Relaxed crystal structures

Na4UO2(CO3)3 (Cc), relaxed in HSE06:
{"group": "Cc", "cell": {"a": 9.307, "b": 16.116, "c": 6.508, "beta": 91.34}, "sites": [["Na", "4a", 0, 0.0029, 0], ["Na", "4a", 0.0917, 0.2166, 0.7897], ["Na", "4a", 0.1347, 0.438, 0.7929], ["Na", "4a", 0.2835, 0.1513, 0.2158], ["U", "4a", 0.0036, 0.3335, 0.2548], ["C", "4a", 0.2981, 0.0367, 0.7981], ["C", "4a", 0.3009, 0.372, 0.22], ["C", "4a", 0.4114, 0.3347, 0.7361], ["O", "4a", 0.0426, 0.1884, 0.2027], ["O", "4a", 0.1994, 0.4271, 0.197], ["O", "4a", 0.2053, 0.019, 0.3003], ["O", "4a", 0.2545, 0.2972, 0.2394], ["O", "4a", 0.2682, 0.1145, 0.8296], ["O", "4a", 0.3253, 0.2741, 0.7742], ["O", "4a", 0.3735, 0.409, 0.7323], ["O", "4a", 0.4311, 0.3908, 0.2243], ["O", "4a", 0.432, 0.023, 0.7626], ["O", "4a", 0.478, 0.1639, 0.4792], ["O", "4a", 0.5294, 0.1688, 0.0299]]}

Na2Mg6(CO3)7 (P-3c1), relaxed in HSE06:
{"group": "P-3c1", "cell": {"a": 4.714, "c": 36.045}, "sites": [["Mg", "4d", "2/3", "1/3", 0.2844], ["Mg", "4c", 0, 0, 0.3532], ["Mg", "4d", "1/3", "2/3", 0.421], ["Na", "4d", "2/3", "1/3", 0.4898], ["C", "2a", 0, 0, 0.25], ["C", "4d", "1/3", "2/3", 0.3188], ["C", "4d", "2/3", "1/3", 0.3876], ["C", "4c", 0, 0, 0.4572], ["O", "6f", 0.7282, 0, 0.25], ["O", "12g", 0.605, 0.6664, 0.3188], ["O", "12g", 0.393, 0.3293, 0.3876], ["O", "12g", 0.237, 0.9423, 0.4579]]}

Na2Mg6(CO3)7 (P-3c1), relaxed in r2SCAN:
{"group": "P-3c1", "cell": {"a": 4.713, "c": 35.738}, "sites": [["Mg", "4d", "2/3", "1/3", 0.2845], ["Mg", "4c", 0, 0, 0.3533], ["Mg", "4d", "1/3", "2/3", 0.421], ["Na", "4d", "2/3", "1/3", 0.4905], ["C", "2a", 0, 0, 0.25], ["C", "4d", "1/3", "2/3", 0.3189], ["C", "4d", "2/3", "1/3", 0.3878], ["C", "4c", 0, 0, 0.4574], ["O", "6f", 0.7268, 0, 0.25], ["O", "12g", 0.6063, 0.6664, 0.3189], ["O", "12g", 0.3916, 0.3291, 0.3878], ["O", "12g", 0.2398, 0.9444, 0.458]]}

NaY(CO3)2 (Pmc21), relaxed in HSE06:
{"group": "Pmc2_1", "cell": {"a": 4.908, "b": 7.935, "c": 5.928}, "sites": [["Y", "2a", 0, 0.1777, 0.76], ["Na", "2b", 0.5, 0.3725, 0.2477], ["C", "2a", 0, 0.4989, 0.9326], ["C", "2b", 0.5, 0.9665, 0.066], ["O", "2a", 0, 0.6594, 0.9493], ["O", "4c", 0.2214, 0.4153, 0.9177], ["O", "2b", 0.5, 0.8152, 0.1345], ["O", "4c", 0.2694, 0.0403, 0.0392]]}

Na2Mg6(CO3)7 (P321), relaxed in HSE06:
{"group": "P321", "cell": {"a": 4.713, "c": 18.063}, "sites": [["Mg", "2d", "2/3", "1/3", 0.0686], ["Mg", "2c", 0, 0, 0.2059], ["Mg", "2d", "1/3", "2/3", 0.3412], ["Na", "2d", "2/3", "1/3", 0.4787], ["C", "1a", 0, 0, 0], ["C", "2d", "1/3", "2/3", 0.1373], ["C", "2d", "2/3", "1/3", 0.2746], ["C", "2c", 0, 0, 0.4136], ["O", "3e", 0.7281, 0, 0], ["O", "6g", 0.605, 0.6664, 0.1373], ["O", "6g", 0.393, 0.3292, 0.2746], ["O", "6g", 0.2358, 0.9405, 0.4149]]}

Na2Mg6(CO3)7 (P-3), relaxed in HSE06:
{"group": "P-3", "cell": {"a": 4.712, "c": 36.088}, "sites": [["Mg", "1a", 0, 0, 0], ["Mg", "2d", "1/3", "2/3", 0.1573], ["Mg", "2d", "2/3", "1/3", 0.225], ["Mg", "2c", 0, 0, 0.2937], ["Mg", "2d", "1/3", "2/3", 0.3625], ["Mg", "2d", "2/3", "1/3", 0.4312], ["Mg", "1b", 0, 0, 0.5], ["Na", "2d", "1/3", "2/3", 0.0682], ["Na", "2c", 0, 0, 0.0885], ["C", "2d", "2/3", "1/3", 0.0355], ["C", "2d", "2/3", "1/3", 0.1211], ["C", "2c", 0, 0, 0.1906], ["C", "2d", "1/3", "2/3", 0.2594], ["C", "2d", "2/3", "1/3", 0.3281], ["C", "2c", 0, 0, 0.3969], ["C", "2d", "1/3", "2/3", 0.4656], ["O", "6g", 0.9054, 0.2783, 0.0362], ["O", "6g", 0.4293, 0.3906, 0.1205], ["O", "6g", 0.2737, 0.004, 0.1906], ["O", "6g", 0.0616, 0.6669, 0.2594], ["O", "6g", 0.9386, 0.3334, 0.3281], ["O", "6g", 0.7281, 0, 0.3969], ["O", "6g", 0.6053, 0.6667, 0.4656]]}

Na2Mg6(CO3)7 (P-62c), relaxed in HSE06:
{"group": "P-62c", "cell": {"a": 4.692, "c": 36.397}, "sites": [["Mg", "4f", "2/3", "1/3", 0.0342], ["Mg", "4e", 0, 0, 0.1026], ["Mg", "4f", "1/3", "2/3", 0.1697], ["Na", "2c", "1/3", "2/3", 0.25], ["Na", "2d", "2/3", "1/3", 0.25], ["C", "2a", 0, 0, 0], ["C", "4f", "1/3", "2/3", 0.0684], ["C", "4f", "2/3", "1/3", 0.1369], ["C", "4e", 0, 0, 0.2059], ["O", "6g", 0.7271, 0, 0], ["O", "12i", 0.6062, 0.6665, 0.0684], ["O", "12i", 0.3922, 0.3299, 0.1368], ["O", "12i", 0.2534, 0.9654, 0.2064]]}
